Relaxed structures: amorphous Hf69Sc16Ti15 oxide

A learned potential made each cell by melting and quenching, and DFT then relaxed it at 0 K.

A cell of the glass, with its volume free (Hf24O67Sc6Ti5), relaxed in r2SCAN+rVV10:
102
Lattice="10.748 0 0 0 10.748 0 0 0 10.748" pbc="T T T"
O 7.453 0.354 0.028
O 5.209 1.813 0.155
O 0.534 4.655 0.196
Sc 0.943 6.645 0.233
O 6.639 7.399 0.299
Hf 7.191 2.389 0.496
O 9.559 6.3 0.519
O 8.939 8.914 0.608
O 3.996 7.795 0.823
Hf 3.455 0.882 0.878
Hf 0.606 9.94 1.048
Ti 5.586 8.634 1.137
Ti 8.256 7.142 1.327
Sc 2.095 3.761 1.365
O 2.355 5.758 1.464
Ti 8.269 10.413 1.565
O 0.292 2.897 1.653
Hf 9.65 4.457 1.692
O 4.976 5.391 1.686
O 0.854 8.112 1.71
O 8.626 1.528 1.882
O 1.515 0.654 2.008
O 7.782 5.323 2.038
O 3.479 2.514 2.175
O 6.29 2.869 2.315
O 6.791 9.77 2.309
O 4.374 0.056 2.555
O 10.009 10.298 2.612
Hf 3.621 6.652 2.727
O 10.651 5.78 2.826
O 5.602 7.738 2.82
Hf 10.47 1.587 2.922
O 8.684 7.61 3.035
Hf 6.189 4.732 3.14
Hf 4.8 1.882 3.507
O 9.456 3.411 3.612
Sc 10.648 8.026 3.621
O 3.458 8.425 3.698
O 1.748 3.883 3.851
Hf 5.253 9.429 4.017
O 4.385 5.367 4.117
O 1.823 6.737 4.236
O 6.116 0.59 4.413
Ti 0.672 5.293 4.377
O 5.78 3.244 4.808
O 6.877 5.688 4.83
O 0.321 1.571 4.921
O 9.125 9.101 4.944
O 0.958 9.337 4.925
Hf 8.026 7.344 5.038
O 3.587 1.78 5.172
O 9.988 6.543 5.25
O 8.608 1.107 5.492
Sc 9.467 3.029 5.542
O 6.318 8.437 5.546
Hf 2.564 8.236 5.551
O 3.937 9.777 5.554
Ti 6.84 1.716 5.749
Hf 1.988 2.943 5.693
Hf 10.203 10.491 5.692
O 0.286 4.181 5.973
Hf 5.029 5.006 6.051
O 7.735 3.262 6.517
O 3.991 6.898 6.527
O 3.012 4.458 6.573
Hf 3.802 0.466 6.9
O 1.341 7.196 6.877
O 5.974 0.859 7.022
O 8.275 7.436 7.071
O 2.031 1.546 7.194
Hf 10.18 6.544 7.435
O 6.277 5.819 7.505
O 5.206 3.536 7.581
Hf 6.188 7.953 7.565
O 10.352 10.284 7.641
O 2.403 9.839 7.843
Hf 2.655 6.049 8.017
O 4.891 9.587 7.985
O 9.014 4.927 8.215
Hf 7.123 4.084 8.289
O 0.823 5.248 8.42
O 10.712 2.189 8.577
Hf 1.053 0.505 8.73
O 7.272 9.37 8.661
O 4.16 1.121 8.794
O 4.772 7.34 9.009
Hf 6.097 0.28 9.136
O 7.038 2.148 9.083
O 10.232 7.681 9.053
Sc 9.206 9.301 9.238
Hf 10.357 3.902 9.34
Hf 4.373 3.061 9.435
Hf 3.513 8.934 9.415
O 3.518 4.906 9.53
O 2.196 7.402 9.548
O 6.059 4.244 10.118
O 10.431 10.683 10.194
O 2.623 2.46 10.487
Sc 4.982 5.98 10.538
O 2.232 10.302 10.467
O 4.9 9.998 10.642
O 8.784 3.585 10.699

A cell of the glass, with its volume free (Hf24O67Sc6Ti5), relaxed in r2SCAN+rVV10:
102
Lattice="10.708 0 0 0 10.708 0 0 0 10.708" pbc="T T T"
Hf 2.14 2.07 0.005
Hf 2.652 9.516 0.041
O 5.225 5.535 0.157
Sc 7.867 9.024 0.18
O 8.993 3.616 0.279
Hf 7.293 5.09 0.71
O 0.781 6.017 0.689
O 6.183 3.31 0.768
Hf 5.063 7.452 0.835
O 3.179 3.619 1.038
O 2.659 0.535 1.216
O 0.788 2.979 1.226
O 1.298 8.672 1.268
Hf 10.249 7.516 1.44
O 5.447 0.993 1.626
O 6.387 8.897 1.602
O 9.189 9.27 1.743
O 8.093 1.509 1.792
O 3.758 8.904 1.781
O 8.681 6.264 1.879
Hf 1.75 4.726 1.97
O 3.17 6.341 2.027
Hf 9.691 2.957 2.133
O 5.987 6.516 2.478
O 7.774 4.006 2.609
Hf 3.94 0.2 2.836
Hf 6.38 2.434 2.817
O 10.543 4.696 2.846
Ti 2.268 8.022 2.895
Hf 8.899 0.051 3.049
O 10.514 1.314 3.099
O 0.436 7.524 3.31
Ti 6.481 8.298 3.372
O 5.014 3.83 3.491
Sc 4.403 5.778 3.793
O 2.393 9.71 3.78
O 2.161 4.288 3.94
Hf 8.547 5.377 3.882
O 2.694 1.567 3.95
O 5.078 9.553 3.951
O 7.496 9.729 3.985
O 5.146 1.371 4.149
O 7.735 1.585 4.335
O 8.098 7.384 4.271
O 3.067 7.261 4.374
O 10.142 9.908 4.499
Hf 1.127 0.418 4.593
O 9.478 3.505 4.58
O 5.549 7.182 4.77
Ti 0.465 4.374 4.89
Hf 3.959 2.894 4.987
O 10.17 5.901 5.1
Hf 10.054 7.955 5.138
Sc 6.387 0.128 5.361
Sc 4.164 8.554 5.446
O 7.2 5.24 5.466
O 4.002 4.892 5.735
O 0.141 1.701 5.873
O 1.034 8.185 5.948
Hf 8.876 2.127 6.043
Ti 7.051 7.186 6.039
O 5.714 2.816 6.304
O 1.979 0.006 6.436
O 6.231 8.836 6.35
O 1.087 4.183 6.534
O 7.928 0.423 6.643
O 4.963 0.215 6.838
O 8.805 7.6 6.831
O 3.089 2.56 6.981
O 8.517 3.743 7.191
Hf 6.587 4.363 7.381
Hf 2.878 4.746 7.361
O 3.702 8.654 7.365
Hf 1.747 8.941 7.542
O 6.541 6.445 7.647
O 2.015 6.538 7.636
Hf 0.932 1.26 7.781
Hf 4.85 1.833 7.979
O 0.002 10.122 7.978
O 9.604 1.739 8.121
Sc 5.411 9.342 8.249
O 4.736 4.315 8.344
Sc 8.774 10.481 8.307
O 10.112 5.573 8.728
O 6.64 2.54 8.804
Hf 8.297 6.91 8.817
O 7.48 8.881 8.816
Hf 9.507 3.631 9.037
O 0.837 2.804 9.224
O 7.714 4.949 9.333
O 5.417 0.309 9.414
O 2.097 0.352 9.365
Hf 1.104 6.363 9.412
O 1.561 8.311 9.48
O 2.603 4.963 9.555
O 3.91 2.373 9.767
O 4.334 8.541 9.999
O 8.146 0.245 10.2
Ti 4.192 4.212 10.236
O 9.562 7.784 10.201
Hf 6.596 1.464 10.571
O 7.029 7.102 10.579

A cell of the glass, with its volume free (Hf24O66Sc4Ti6), relaxed in r2SCAN+rVV10:
100
Lattice="10.7158 0 0 0 10.7158 0 0 0 10.7158" pbc="T T T"
O 6.187 9.33 0.081
O 1.444 0.169 0.313
Hf 8.03 5.734 0.256
Sc 5.372 0.5 0.387
O 7.002 1.533 0.565
O 9.771 1.834 0.635
Hf 10.581 3.708 0.569
Hf 2.823 9.461 0.839
O 5.928 3.982 1.105
Sc 7.845 9.021 1.106
Hf 10.283 0.115 1.523
O 3.427 4.888 1.535
Ti 2.713 6.492 1.547
O 10.243 8.683 1.456
O 0.843 6.384 1.608
O 7.395 7.18 1.718
Sc 7.64 3.007 1.773
O 3.955 7.886 1.791
O 4.13 10.654 1.868
O 8.32 4.909 2.142
O 8.424 0.027 2.536
O 0.339 3.735 2.51
Hf 4.661 3.863 2.712
O 1.887 9.233 2.742
O 0.772 1.108 2.915
O 3.353 2.301 2.925
O 6.083 1.944 3.188
Hf 0.433 7.583 3.291
O 2.373 6.75 3.431
O 8.748 2.81 3.503
O 9.706 6.296 3.642
Hf 7.553 6.37 3.553
Hf 4.481 0.804 3.73
Hf 1.728 3.089 3.842
O 6.04 4.8 3.811
Hf 3.718 8.351 3.781
O 10.403 9.439 3.842
O 5.632 7.23 4.018
O 5.343 9.711 3.975
Ti 9.698 4.373 4.194
Ti 1.095 10.615 4.237
Hf 7.861 1.222 4.252
O 3.431 4.459 4.335
O 8.041 8.129 4.635
O 2.945 10.245 4.687
O 0.814 4.627 4.811
O 9.689 0.8 5.05
O 8.231 5.023 5.131
O 1.567 1.702 5.338
O 0.914 7.629 5.343
Hf 5.073 5.614 5.45
Sc 2.108 5.965 5.538
O 3.713 7.332 5.512
Hf 6.255 8.751 5.477
Hf 9.317 9.502 5.579
O 7.463 10.384 5.609
O 4.516 1.378 5.654
O 9.825 3.287 5.869
O 7.178 2.229 6.032
O 0.703 10.199 6.17
O 6.202 7.003 6.413
Hf 2.843 0.447 6.692
Hf 10.444 1.556 6.841
O 3.58 5.123 6.813
Hf 8.132 3.871 6.903
O 6.183 4.71 6.974
O 5.249 9.928 6.981
O 9.607 8.244 7.076
Hf 5.838 1.295 7.299
Hf 1.04 8.395 7.311
O 9.266 0.074 7.643
O 2.707 9.422 7.638
O 1.684 6.532 7.779
O 1.413 1.339 8.011
O 3.946 1.444 8.115
O 8.38 5.573 8.052
Ti 6.751 6.244 8.066
O 9.244 2.61 8.209
O 7.083 8.219 8.343
Ti 3.35 5.952 8.382
O 4.612 7.234 8.636
O 6.745 0.233 8.839
O 6.486 2.767 8.773
Hf 8.852 9.148 8.77
Hf 5.312 9.126 8.865
O 0.17 8.707 9.151
O 3.867 4.578 9.456
Hf 2.505 1.513 9.75
Hf 8.244 1.595 9.724
O 6.392 5.507 9.802
Ti 5.356 3.706 10.024
O 3.868 10.249 9.978
O 1.428 3.061 10.338
O 8.703 7.663 10.322
O 10.073 5.531 10.474
O 8.956 10.376 10.471
O 4.28 2.215 10.609
O 8.437 3.657 10.653
Hf 0.083 7.404 10.69
O 2.206 7.65 10.682

A cell of the glass, with its volume free (Hf24O67Sc6Ti5), relaxed in r2SCAN+rVV10:
102
Lattice="10.8068 0 0 0 10.8068 0 0 0 10.8068" pbc="T T T"
Hf 5.498 1.691 0.122
O 7.935 5.754 0.13
O 3.843 3.059 0.309
O 6.229 8.031 0.316
O 4.191 0.19 0.437
Hf 7.631 9.474 0.45
O 5.153 5.677 0.691
O 1.803 9.953 0.834
O 9.21 3.217 0.965
O 3.851 8.307 1.102
O 6.752 2.68 1.242
O 0.507 6.068 1.433
Ti 6.729 6.442 1.36
Hf 1.872 7.83 1.428
O 0.411 1.52 1.541
Sc 3.568 4.693 1.587
Hf 10.714 10.36 1.692
O 6.195 10.17 1.892
O 8.723 10.098 2.11
O 7.869 7.69 2.223
Hf 4.176 10.023 2.218
O 0.197 8.486 2.433
O 1.865 3.792 2.465
O 7.138 5.067 2.577
Hf 8.203 3.261 2.798
Sc 1.758 1.848 2.936
O 3.716 1.139 3.034
O 2.544 6.475 2.991
O 4.381 3.961 3.242
O 9.813 4.562 3.198
O 2.645 9.027 3.282
Hf 0.864 5.235 3.371
O 5.38 6.719 3.434
Hf 7.269 9.338 3.496
O 0.697 0.058 3.578
Sc 8.687 6.308 3.657
O 9.066 1.701 3.76
O 6.422 2.679 3.987
O 5.178 9.298 4.014
Ti 4.722 2.27 4.242
Hf 3.791 7.688 4.342
Sc 0.706 8.828 4.342
Hf 5.737 4.976 4.38
O 10.487 6.794 4.646
O 0.894 2.299 4.685
O 7.873 7.814 4.739
Ti 10.207 0.888 4.835
O 7.858 4.722 4.761
O 9.983 9.841 5.223
O 7.438 10.338 5.204
O 1.389 4.869 5.486
O 4.11 6.056 5.525
O 4.607 1.077 5.703
O 4.373 3.5 5.743
O 1.917 7.881 5.669
Sc 5.595 10.133 6.086
Ti 0.487 3.122 6.279
O 4.224 8.54 6.37
Hf 8.584 8.809 6.406
O 10.12 1.709 6.508
O 6.19 5.268 6.455
O 9.983 4.388 6.715
Hf 10.689 6.307 6.692
Hf 7.953 4.322 6.757
Hf 3.085 4.903 6.838
O 7.149 2.513 6.947
O 8.507 6.654 7.072
Hf 5.632 7.047 7.123
O 6.708 8.712 7.096
O 10.446 8.224 7.325
Hf 5.113 2.244 7.406
O 1.81 3.223 7.499
Hf 2.543 8.115 7.592
O 5.983 0.394 7.731
O 1.568 6.212 7.871
O 8.936 10.264 7.945
O 3.905 6.554 8.119
O 4.074 3.876 8.295
Hf 7.761 1.008 8.407
O 1.507 9.727 8.383
O 7.756 4.719 8.692
O 3.818 1.3 8.869
O 10.03 6.026 8.995
O 6.26 6.844 8.974
Hf 10.399 9.247 9.124
Ti 8.219 6.48 9.158
O 3.747 8.854 9.196
O 8.999 2.361 9.298
O 6.249 2.555 9.33
Hf 2.675 2.919 9.449
O 1.446 1.324 9.797
O 8.688 8.293 9.874
Hf 2.764 10.541 9.859
O 7.059 0.266 10.234
O 0.94 3.826 10.178
Hf 4.552 7.209 10.215
Hf 0.731 5.879 10.275
O 0.736 7.958 10.33
Sc 7.745 3.68 10.408
Hf 10.529 2.182 10.588
O 9.999 10.708 10.553
O 2.726 6.193 10.801

A cell of the glass, with its volume free (Hf24O67Sc6Ti5), relaxed in r2SCAN+rVV10:
102
Lattice="10.7322 0 0 0 10.7322 0 0 0 10.7322" pbc="T T T"
O 2.573 2.614 0.074
O 0.375 1.277 0.22
Hf 9.861 7.657 0.284
Hf 6.717 1.835 0.508
O 0.19 5.961 0.479
O 8.241 6.101 0.451
O 8.527 2.62 0.748
Hf 9.492 4.373 0.744
O 8.503 9.096 0.733
Sc 4.71 6.32 0.784
Hf 9.595 0.132 1.063
O 0.326 9.299 1.124
Hf 6.606 9.406 1.078
O 2.604 7.882 1.178
O 0.807 3.892 1.419
O 6.027 5.007 1.6
O 2.528 0.007 1.729
Hf 1.616 2.016 1.706
Hf 1.828 5.978 1.729
O 7.69 0.376 1.864
O 6.061 7.631 2.159
O 5.831 2.094 2.394
O 3.604 5.322 2.375
O 9.214 7.323 2.452
O 9.036 4.632 2.635
Hf 7.537 6.141 2.567
O 10.722 0.886 2.685
O 5.5 10.111 2.697
O 3.224 2.554 2.848
Hf 1.725 9.16 2.911
Hf 4.934 3.88 2.963
Sc 3.947 0.693 3.126
O 1.088 7.136 3.184
O 3.448 8.371 3.603
Ti 5.153 8.342 3.807
Hf 6.901 0.65 3.918
O 8.395 1.943 3.998
O 7.054 4.729 3.969
O 0.106 9.306 4.159
Hf 10.054 7.38 4.28
O 8.343 9.999 4.419
O 2.538 10.562 4.359
Hf 10.011 0.504 4.538
Hf 9.051 3.845 4.503
O 10.433 5.388 4.704
O 5.399 6.828 4.699
O 5.05 1.226 4.789
O 8.022 7.185 4.827
O 10.567 2.503 4.899
O 4.89 4.088 4.927
O 5.87 9.525 5.14
O 1.889 3.828 5.657
Hf 6.448 5.557 5.786
O 0.578 0.51 6.127
Hf 7.485 8.828 6.113
O 7.215 0.895 6.157
Ti 2.351 10.468 6.208
O 8.035 4.21 6.266
Hf 1.004 5.552 6.414
O 10.52 7.236 6.409
Ti 5.41 0.657 6.504
Ti 0.879 2.41 6.48
Hf 3.726 3.657 6.47
O 2.701 1.737 6.578
O 3.029 5.852 6.565
O 1.679 8.926 6.765
O 10.595 4.023 7.048
O 9.08 9.628 7.103
O 6.881 7.155 7.246
O 4.021 10.28 7.165
O 5.249 4.942 7.279
O 5.024 2.183 7.557
O 9.679 1.693 7.669
O 6.461 9.895 7.742
Hf 10.684 8.624 7.854
Sc 7.993 0.488 8.136
Hf 8.887 3.57 8.055
O 1.401 5.67 8.456
Hf 3.478 6.091 8.537
O 1.353 2.355 8.58
O 3.355 3.931 8.589
O 0.949 10.324 8.819
O 7.409 2.32 8.921
Sc 5.84 3.789 8.866
O 7.629 4.874 8.91
Sc 4.894 9.511 8.987
Ti 0.062 1.096 9.141
O 9.013 7.684 9.119
Sc 3.514 1.851 9.231
Hf 7.214 6.786 9.237
O 3.439 8.046 9.205
O 10.192 3.807 9.636
O 5.291 5.779 9.66
O 0.682 8.027 9.656
O 9.154 0.256 9.8
Hf 1.505 4.127 9.823
O 3.472 10.644 9.845
O 6.011 8.147 10.276
O 6.148 0.051 10.419
O 5.147 2.686 10.361
Hf 2.113 9.227 10.426
O 2.853 5.573 10.623

A cell of the glass, with its volume free (Hf24O67Sc6Ti5), relaxed in r2SCAN+rVV10:
102
Lattice="10.7879 0 0 0 10.7879 0 0 0 10.7879" pbc="T T T"
Hf 0.02 2.343 0.035
O 6.19 9.392 0.005
O 3.955 2.568 0.057
O 6.785 1.372 0.429
O 3.899 7.784 0.639
O 3.905 10.407 0.688
O 1.161 9.097 0.753
O 1.506 1.04 1.039
O 1.426 6.425 1.035
Ti 10.743 7.834 1.039
O 9.057 8.651 0.982
Hf 5.69 3.056 1.056
O 5.276 5.151 1.075
Hf 3.351 5.913 1.55
Sc 5.915 10.692 1.572
O 9.567 5.937 1.693
Hf 2.822 9.052 1.881
O 10.605 2.647 2.016
Sc 0.425 4.633 2.032
O 2.382 4.135 2.238
O 5.344 1.627 2.507
O 6.552 7.356 2.519
O 6.742 3.721 2.721
O 3.092 7.432 3.018
O 0.241 7.963 2.984
O 4.598 9.796 2.967
Sc 1.013 1.262 3.077
O 7.209 10.132 3.117
Hf 6.171 5.594 3.259
O 4.161 5.293 3.476
O 1.913 10.022 3.539
O 2.952 1.576 3.732
Hf 9.538 6.582 3.734
O 0.21 5.29 3.926
Hf 6.006 8.661 3.938
Hf 2.835 3.599 4.147
O 8.246 1.503 4.202
Hf 6.405 2.282 4.163
O 10.4 0.101 4.264
O 7.881 5.602 4.36
O 9.203 8.626 4.375
Ti 0.381 9.072 4.49
Ti 8.48 10.36 4.511
O 0.929 2.73 4.622
Hf 3.67 10.716 4.663
Hf 3.396 6.803 4.949
O 4.648 3.304 5.014
O 5.589 6.746 4.998
O 4.419 8.85 5.221
O 1.682 7.96 5.286
O 5.426 0.814 5.386
Sc 9.963 2.039 5.47
O 2.438 5.083 5.492
O 6.948 9.334 5.635
O 7.002 3.447 5.736
O 9.805 6.379 5.842
Sc 0.532 5.044 6.211
O 8.606 0.314 6.349
O 9.684 3.8 6.279
O 2.56 10.43 6.328
Hf 8.077 5.081 6.421
O 10.563 9.04 6.593
O 3.669 7.256 6.923
Hf 5.673 7.768 6.94
Hf 6.586 0.118 7.047
Hf 5.256 3.407 6.969
O 7.644 7.139 7.005
O 0.145 1.323 7.096
Hf 1.866 8.563 7.318
O 3.367 2.47 7.511
Hf 9.619 7.37 7.648
O 6.472 4.979 7.702
O 0.835 6.851 7.671
Hf 2.007 0.943 7.776
O 6.28 1.97 7.923
O 5.342 9.573 7.856
Hf 9.796 10.605 8.039
O 1.514 4.551 8.215
O 4.269 4.623 8.239
O 9.215 5.415 8.304
O 0.964 10.09 8.515
O 7.707 0.112 8.702
O 8.941 8.826 8.844
Ti 2.819 3.739 9.01
O 5.512 7.393 9.016
O 3.39 0.085 9.139
O 2.656 8.065 9.148
O 1.698 2.114 9.525
O 9.707 1.118 9.648
Hf 7.655 1.947 9.579
Sc 1.565 6.314 9.598
Hf 5.535 5.455 9.651
Hf 4.334 9.033 9.766
O 6.421 3.64 10.03
O 10.4 6.988 10.043
O 3.256 5.24 10.276
Hf 9.25 5.254 10.324
O 7.475 6.298 10.387
Hf 7.762 8.292 10.393
O 8.91 3.283 10.516
Ti 2.963 1.067 10.714
O 0.383 4.339 10.671
